Relaxed structures: Fm-3m LiI(100) on P63/mmc MoSe2(0001)

5 cells of LiI(100) on 9 of MoSe2(0001), with [001] along [1-100]; the film is strained by −0.2% and −4.0% in the plane and +1.7% along its normal. The learned potential PET-MAD placed the film on the substrate, for up to three pairs of terminations. DFT then relaxed up to 6 Å on each side of the interface, with the rest of the substrate held and the rest of the film rigid, and the same atoms of each slab alone.

The interface (35 I, 35 Li, 36 Mo and 72 Se atoms), relaxed in r2SCAN+rVV10:
178
Lattice="0 5.733 0 -14.8948 -2.8665 0 0 0 60.48" pbc="T T F"
Se -13.235 -1.911 7.86
Se -14.89 0.955 7.86
Se -11.58 0.955 7.86
Se -8.27 0.955 7.86
Se -4.96 0.955 7.86
Se -1.65 0.955 7.86
Se -9.925 3.822 7.86
Se -6.615 3.822 7.86
Se -3.305 3.822 7.86
Mo -14.892 -0.956 9.515
Mo -11.582 -0.956 9.515
Mo -8.272 -0.956 9.515
Mo -13.237 1.91 9.515
Mo -9.927 1.91 9.515
Mo -6.617 1.91 9.515
Mo -3.307 1.91 9.515
Mo -4.962 4.777 9.515
Mo -1.652 4.777 9.515
Se -13.237 -1.913 11.164
Se -14.892 0.954 11.164
Se -11.582 0.954 11.164
Se -8.273 0.954 11.164
Se -4.963 0.954 11.164
Se -1.653 0.954 11.164
Se -9.928 3.821 11.164
Se -6.617 3.821 11.164
Se -3.308 3.82 11.164
Se -11.585 -0.955 14.449
Se -8.275 -0.956 14.449
Se -4.965 -0.956 14.449
Se -13.24 1.911 14.449
Se -9.93 1.911 14.449
Se -6.62 1.911 14.449
Se -3.31 1.911 14.449
Se 0 1.911 14.449
Se -1.655 4.777 14.449
Mo -13.24 -1.911 16.108
Mo -9.93 -1.911 16.108
Mo -11.585 0.955 16.108
Mo -8.275 0.955 16.108
Mo -4.965 0.955 16.108
Mo -1.655 0.955 16.108
Mo -6.62 3.822 16.108
Mo -3.31 3.822 16.108
Mo 0 3.822 16.108
Se -11.585 -0.955 17.767
Se -8.275 -0.956 17.767
Se -4.965 -0.956 17.767
Se -13.24 1.911 17.767
Se -9.93 1.911 17.767
Se -6.62 1.911 17.767
Se -3.31 1.911 17.767
Se 0 1.911 17.767
Se -1.655 4.777 17.767
Se -13.24 -1.911 21.012
Se -9.93 -1.911 21.012
Se -11.585 0.955 21.012
Se -8.275 0.955 21.012
Se -4.965 0.955 21.012
Se -1.655 0.955 21.012
Se -6.62 3.822 21.012
Se -3.31 3.822 21.012
Se 0 3.822 21.012
Mo -11.585 -0.955 22.671
Mo -8.275 -0.956 22.671
Mo -4.965 -0.956 22.671
Mo -13.24 1.911 22.671
Mo -9.93 1.911 22.671
Mo -6.62 1.911 22.671
Mo -3.31 1.911 22.671
Mo 0 1.911 22.671
Mo -1.655 4.777 22.671
Se -13.24 -1.911 24.33
Se -9.93 -1.911 24.33
Se -11.585 0.955 24.33
Se -8.275 0.955 24.33
Se -4.965 0.955 24.33
Se -1.655 0.955 24.33
Se -6.62 3.822 24.33
Se -3.31 3.822 24.33
Se 0 3.822 24.33
Se -11.589 -0.978 27.58
Se -8.277 -0.976 27.579
Se -13.242 1.886 27.581
Se -9.932 1.891 27.579
Se -6.62 1.887 27.581
Se -3.313 1.89 27.579
Se 0 1.889 27.579
Se -4.97 4.753 27.58
Se -1.657 4.757 27.579
Mo -13.242 -1.937 29.239
Mo -11.586 0.932 29.237
Mo -8.277 0.935 29.236
Mo -4.965 0.93 29.238
Mo -1.656 0.937 29.233
Mo -9.933 3.804 29.234
Mo -6.624 3.797 29.238
Mo -3.313 3.801 29.235
Mo -0.004 3.798 29.237
Se -11.589 -0.981 30.895
Se -8.279 -0.973 30.893
Se -13.242 1.878 30.892
Se -9.932 1.898 30.891
Se -6.619 1.881 30.893
Se -3.311 1.893 30.892
Se -0.001 1.887 30.894
Se -4.97 4.747 30.893
Se -1.659 4.765 30.889
I -13.292 -2.441 34.461
I -10.315 0.391 34.458
I -4.358 0.415 34.464
I -7.337 3.278 34.463
I -1.379 3.258 34.456
Li -13.299 0.422 34.696
Li -7.345 0.409 34.7
Li -1.386 0.393 34.696
Li -10.322 3.258 34.698
Li -4.362 3.279 34.699
Li -13.296 -2.455 37.421
Li -10.314 0.399 37.432
Li -4.356 0.407 37.426
Li -7.338 3.273 37.422
Li -1.379 3.266 37.426
I -13.294 0.41 37.553
I -7.336 0.406 37.555
I -1.379 0.401 37.552
I -10.315 3.267 37.553
I -4.357 3.273 37.554
I -13.296 -2.462 40.57
Li -13.296 0.405 40.57
I -10.317 0.405 40.57
Li -7.338 0.405 40.57
I -4.359 0.405 40.57
Li -1.38 0.405 40.57
Li -10.317 3.271 40.57
I -7.338 3.271 40.57
Li -4.359 3.271 40.57
I -1.38 3.271 40.57
Li -13.296 -2.462 43.606
I -13.296 0.405 43.606
Li -10.317 0.405 43.606
I -7.338 0.405 43.606
Li -4.359 0.405 43.606
I -1.38 0.405 43.606
I -10.317 3.271 43.606
Li -7.338 3.271 43.606
I -4.359 3.271 43.606
Li -1.38 3.271 43.606
I -13.296 -2.462 46.643
Li -13.296 0.405 46.643
I -10.317 0.405 46.643
Li -7.338 0.405 46.643
I -4.359 0.405 46.643
Li -1.38 0.405 46.643
Li -10.317 3.271 46.643
I -7.338 3.271 46.643
Li -4.359 3.271 46.643
I -1.38 3.271 46.643
I -13.299 0.402 49.599
I -7.341 0.402 49.599
I -1.383 0.402 49.599
I -10.32 3.268 49.599
I -4.362 3.268 49.599
Li -13.291 -2.462 49.775
Li -10.312 0.404 49.775
Li -4.354 0.404 49.775
Li -7.333 3.271 49.775
Li -1.375 3.271 49.775
Li -13.289 0.409 52.41
Li -7.331 0.409 52.41
Li -1.373 0.409 52.41
Li -10.31 3.275 52.41
Li -4.352 3.275 52.41
I -13.287 -2.459 52.71
I -10.308 0.408 52.71
I -4.35 0.408 52.71
I -7.329 3.274 52.71
I -1.371 3.274 52.71

The strained slab of Fm-3m LiI(100) alone (35 I and 35 Li atoms), relaxed in r2SCAN+rVV10:
70
Lattice="0 5.733 0 -14.8948 -2.8665 0 0 0 32" pbc="T T F"
I -13.293 -2.465 6.897
I -10.314 0.402 6.897
I -4.356 0.402 6.897
I -7.335 3.268 6.897
I -1.377 3.268 6.897
Li -13.297 0.403 7.199
Li -7.339 0.403 7.199
Li -1.381 0.403 7.199
Li -10.318 3.269 7.199
Li -4.36 3.269 7.199
Li -13.297 -2.465 9.837
Li -10.318 0.401 9.837
Li -4.36 0.401 9.837
Li -7.339 3.268 9.837
Li -1.381 3.268 9.837
I -13.296 0.399 10.007
I -7.338 0.399 10.007
I -1.38 0.399 10.007
I -10.317 3.266 10.007
I -4.359 3.266 10.007
I -13.298 -2.467 12.963
Li -13.298 0.4 12.963
I -10.319 0.4 12.963
Li -7.34 0.4 12.963
I -4.361 0.4 12.963
Li -1.382 0.4 12.963
Li -10.319 3.266 12.963
I -7.34 3.266 12.963
Li -4.361 3.266 12.963
I -1.382 3.266 12.963
Li -13.298 -2.467 16
I -13.298 0.4 16
Li -10.319 0.4 16
I -7.34 0.4 16
Li -4.361 0.4 16
I -1.382 0.4 16
I -10.319 3.266 16
Li -7.34 3.266 16
I -4.361 3.266 16
Li -1.382 3.266 16
I -13.298 -2.467 19.036
Li -13.298 0.4 19.036
I -10.319 0.4 19.036
Li -7.34 0.4 19.036
I -4.361 0.4 19.036
Li -1.382 0.4 19.036
Li -10.319 3.266 19.036
I -7.34 3.266 19.036
Li -4.361 3.266 19.036
I -1.382 3.266 19.036
I -13.301 0.397 21.992
I -7.343 0.397 21.992
I -1.385 0.397 21.992
I -10.322 3.263 21.992
I -4.364 3.263 21.992
Li -13.294 -2.467 22.168
Li -10.315 0.4 22.168
Li -4.357 0.4 22.168
Li -7.336 3.266 22.168
Li -1.378 3.266 22.168
Li -13.292 0.404 24.803
Li -7.334 0.404 24.803
Li -1.376 0.404 24.803
Li -10.313 3.271 24.803
Li -4.355 3.271 24.803
I -13.289 -2.464 25.103
I -10.31 0.403 25.103
I -4.352 0.403 25.103
I -7.331 3.269 25.103
I -1.373 3.269 25.103
